Relaxed surfaces of VMgCr2C2 (P63/mmc)

Miller indices refer to the conventional cell with roughly a = 2.9 Å, c = 18.4 Å. A slab's termination, or an adsorbate's site, needn't be the most stable one. Unless it was free, the lattice is the bulk crystal's, which may come from another functional.

A (0001) slab (8 C, 8 Cr, 4 Mg and 4 V atoms), relaxed in r2SCAN with the first 10 atoms held:
24
Lattice="2.9276 0 0 0 5.0979 0 0 0 30.643" pbc="T T F"
Cr 0 1.67 11.747
Cr 1.464 4.219 11.747
Mg 0 0.022 14.13
Mg 1.464 2.571 14.13
Cr 0 1.67 16.513
Cr 1.464 4.219 16.513
C 1.464 0.849 17.508
C 0 3.398 17.508
V 0 0 18.746
V 1.464 2.549 18.746
Cr 1.464 0.859 7.288
Cr 0 3.408 7.288
C 0 1.689 8.271
C 1.464 4.238 8.271
V 0 0.001 9.526
V 1.464 2.55 9.526
C 1.464 0.848 10.755
C 0 3.397 10.755
C 0 1.703 19.988
C 1.464 4.251 19.988
Cr 1.464 0.883 20.983
Cr 0 3.432 20.983
Mg 1.464 2.545 23.35
Mg 0 5.094 23.35
